Relaxed crystal structures

LiSrAlF6 (P-31c), relaxed in HSE06:
{"group": "P-31c", "cell": {"a": 5.095, "c": 10.291}, "sites": [["Li", "2c", "1/3", "2/3", 0.25], ["Sr", "2b", 0, 0, 0], ["Al", "2d", "2/3", "1/3", 0.25], ["F", "12i", 0.0316, 0.3869, 0.6492]]}

LiMgAlF6 (P42nm), relaxed in HSE06:
{"group": "P4_2nm", "cell": {"a": 4.553, "c": 8.804}, "sites": [["Li", "2a", 0, 0, 0], ["Mg", "2a", 0, 0, 0.3294], ["Al", "2a", 0, 0, 0.6668], ["F", "4c", 0.3131, 0.3131, 0.0123], ["F", "4c", 0.3078, 0.3078, 0.3166], ["F", "4c", 0.2825, 0.2825, 0.6696]]}

LiCaAlF6 (P312), relaxed in HSE06:
{"group": "P312", "cell": {"a": 5.142, "c": 4.461}, "sites": [["Al", "1a", 0, 0, 0], ["Li", "1d", "1/3", "2/3", 0.5], ["Ca", "1f", "2/3", "1/3", 0.5], ["F", "6l", 0.2824, -0.0175, 0.2338]]}

LiAlF4 (Pnc2), relaxed in HSE06:
{"group": "Pnc2", "cell": {"a": 4.98, "b": 4.428, "c": 5.292}, "sites": [["Al", "2a", 0, 0, 0.15], ["Li", "2b", 0.5, 0, 0.8414], ["F", "4c", 0.1382, 0.2551, 0.3911], ["F", "4c", 0.3014, 0.7986, 0.1347]]}

LiMgAlF6 (P312), relaxed in HSE06:
{"group": "P312", "cell": {"a": 4.982, "c": 4.479}, "sites": [["Li", "1a", 0, 0, 0], ["Mg", "1d", "1/3", "2/3", 0.5], ["Al", "1f", "2/3", "1/3", 0.5], ["F", "6l", 0.3677, 0.0252, 0.277]]}
